Relaxed structures from a DFT study of RuO adsorbed on Ru(0001)

They can include metastable forms and reference structures, such as a clean host or a free molecule. Learned potentials proposed many of the starting structures, and made any amorphous part.

A slab (ORu65), relaxed in rev-vdW-DF2 with the first 32 atoms held:
66
Lattice="10.8425 0 0 -5.4212 9.3898 0 0 0 22.5" pbc="T T F"
Ru 0 1.565 6
Ru 2.711 1.565 6
Ru 5.421 1.565 6
Ru 8.132 1.565 6
Ru -1.355 3.912 6
Ru 1.355 3.912 6
Ru 4.066 3.912 6
Ru 6.777 3.912 6
Ru -2.711 6.26 6
Ru 0 6.26 6
Ru 2.711 6.26 6
Ru 5.421 6.26 6
Ru -4.066 8.607 6
Ru -1.355 8.607 6
Ru 1.355 8.607 6
Ru 4.066 8.607 6
Ru 1.355 0.783 8.138
Ru 4.066 0.783 8.138
Ru 6.777 0.783 8.138
Ru 9.487 0.783 8.138
Ru 0 3.13 8.138
Ru 2.711 3.13 8.138
Ru 5.421 3.13 8.138
Ru 8.132 3.13 8.138
Ru -1.355 5.477 8.138
Ru 1.355 5.477 8.138
Ru 4.066 5.477 8.138
Ru 6.777 5.477 8.138
Ru -2.711 7.825 8.138
Ru 0 7.825 8.138
Ru 2.711 7.825 8.138
Ru 5.421 7.825 8.138
Ru 0.008 1.563 10.269
Ru 2.719 1.558 10.26
Ru 5.421 1.558 10.263
Ru 8.135 1.563 10.267
Ru -1.348 3.909 10.266
Ru 1.36 3.913 10.261
Ru 4.072 3.909 10.274
Ru 6.782 3.916 10.263
Ru -2.7 6.26 10.28
Ru 0.003 6.258 10.281
Ru 2.713 6.255 10.261
Ru 5.431 6.256 10.26
Ru -4.059 8.603 10.265
Ru -1.35 8.598 10.28
Ru 1.362 8.602 10.266
Ru 4.071 8.601 10.269
Ru 1.354 0.78 12.332
Ru 4.066 0.77 12.341
Ru 6.775 0.783 12.332
Ru 9.49 0.781 12.326
Ru 0.002 3.128 12.335
Ru 8.131 3.131 12.332
Ru -1.353 5.469 12.333
Ru 1.354 5.478 12.344
Ru 6.787 5.484 12.341
Ru -2.711 7.825 12.335
Ru 0.009 7.827 12.333
Ru 2.713 7.824 12.335
Ru 5.422 7.826 12.332
Ru 2.619 3.07 12.38
Ru 5.514 3.077 12.375
Ru 4.072 5.586 12.38
Ru 4.062 3.913 14.15
O 4.07 3.906 15.839

A slab (ORu65), relaxed in rev-vdW-DF2 with the first 32 atoms held:
66
Lattice="10.8425 0 0 -5.4212 9.3898 0 0 0 22.5" pbc="T T F"
Ru 0 1.565 6
Ru 2.711 1.565 6
Ru 5.421 1.565 6
Ru 8.132 1.565 6
Ru -1.355 3.912 6
Ru 1.355 3.912 6
Ru 4.066 3.912 6
Ru 6.777 3.912 6
Ru -2.711 6.26 6
Ru 0 6.26 6
Ru 2.711 6.26 6
Ru 5.421 6.26 6
Ru -4.066 8.607 6
Ru -1.355 8.607 6
Ru 1.355 8.607 6
Ru 4.066 8.607 6
Ru 1.355 0.783 8.138
Ru 4.066 0.783 8.138
Ru 6.777 0.783 8.138
Ru 9.487 0.783 8.138
Ru 0 3.13 8.138
Ru 2.711 3.13 8.138
Ru 5.421 3.13 8.138
Ru 8.132 3.13 8.138
Ru -1.355 5.477 8.138
Ru 1.355 5.477 8.138
Ru 4.066 5.477 8.138
Ru 6.777 5.477 8.138
Ru -2.711 7.825 8.138
Ru 0 7.825 8.138
Ru 2.711 7.825 8.138
Ru 5.421 7.825 8.138
Ru 5.433 1.562 10.25
Ru -2.703 6.251 10.25
Ru 0.002 1.564 10.268
Ru 2.709 1.562 10.263
Ru 8.142 1.563 10.275
Ru -1.349 3.905 10.275
Ru 1.362 3.91 10.273
Ru 4.072 3.905 10.264
Ru 6.778 3.912 10.265
Ru 0.007 6.265 10.283
Ru 2.719 6.255 10.261
Ru 5.431 6.258 10.264
Ru -4.064 8.61 10.263
Ru -1.344 8.601 10.284
Ru 1.354 8.598 10.283
Ru 4.071 8.603 10.273
Ru 6.816 0.808 12.328
Ru 9.489 0.773 12.328
Ru 0.009 3.133 12.328
Ru 2.717 3.129 12.335
Ru 5.419 3.12 12.333
Ru 8.124 3.134 12.329
Ru -1.358 5.43 12.328
Ru 1.368 5.456 12.328
Ru 4.075 5.473 12.327
Ru 6.784 5.484 12.333
Ru 2.736 7.825 12.328
Ru 5.425 7.819 12.334
Ru 1.356 0.783 12.354
Ru 4.056 0.952 12.397
Ru -2.862 7.749 12.397
Ru 0.126 7.752 12.424
Ru -1.553 8.721 14.092
O 0.02 7.813 14.405

A slab (ORu65), relaxed in rev-vdW-DF2 with the first 32 atoms held:
66
Lattice="10.8425 0 0 -5.4212 9.3898 0 0 0 22.5" pbc="T T F"
Ru 0 1.565 6
Ru 2.711 1.565 6
Ru 5.421 1.565 6
Ru 8.132 1.565 6
Ru -1.355 3.912 6
Ru 1.355 3.912 6
Ru 4.066 3.912 6
Ru 6.777 3.912 6
Ru -2.711 6.26 6
Ru 0 6.26 6
Ru 2.711 6.26 6
Ru 5.421 6.26 6
Ru -4.066 8.607 6
Ru -1.355 8.607 6
Ru 1.355 8.607 6
Ru 4.066 8.607 6
Ru 1.355 0.783 8.138
Ru 4.066 0.783 8.138
Ru 6.777 0.783 8.138
Ru 9.487 0.783 8.138
Ru 0 3.13 8.138
Ru 2.711 3.13 8.138
Ru 5.421 3.13 8.138
Ru 8.132 3.13 8.138
Ru -1.355 5.477 8.138
Ru 1.355 5.477 8.138
Ru 4.066 5.477 8.138
Ru 6.777 5.477 8.138
Ru -2.711 7.825 8.138
Ru 0 7.825 8.138
Ru 2.711 7.825 8.138
Ru 5.421 7.825 8.138
Ru -1.327 8.611 10.246
Ru 8.143 1.55 10.274
Ru 0.006 1.563 10.269
Ru 2.713 1.561 10.262
Ru 5.428 1.571 10.259
Ru -1.353 3.913 10.259
Ru 1.356 3.907 10.264
Ru 4.072 3.914 10.266
Ru 6.788 3.902 10.255
Ru -2.712 6.247 10.279
Ru -0.014 6.257 10.28
Ru 2.718 6.264 10.276
Ru 5.431 6.256 10.263
Ru -4.076 8.611 10.26
Ru 1.37 8.605 10.272
Ru 4.078 8.603 10.278
Ru 1.363 0.802 12.335
Ru 4.08 0.802 12.324
Ru 6.774 0.792 12.328
Ru 9.51 0.767 12.328
Ru 2.709 3.129 12.318
Ru 5.431 3.143 12.322
Ru 8.129 3.104 12.322
Ru -0.019 3.161 12.336
Ru 1.334 5.471 12.331
Ru 4.023 5.451 12.329
Ru 2.703 7.821 12.332
Ru -1.273 5.43 12.413
Ru 6.675 5.394 12.433
Ru 0.028 7.818 12.352
Ru 5.451 7.792 12.427
Ru -2.66 8.038 12.351
O 6.177 6.547 13.993
Ru -2.677 6.566 14.1
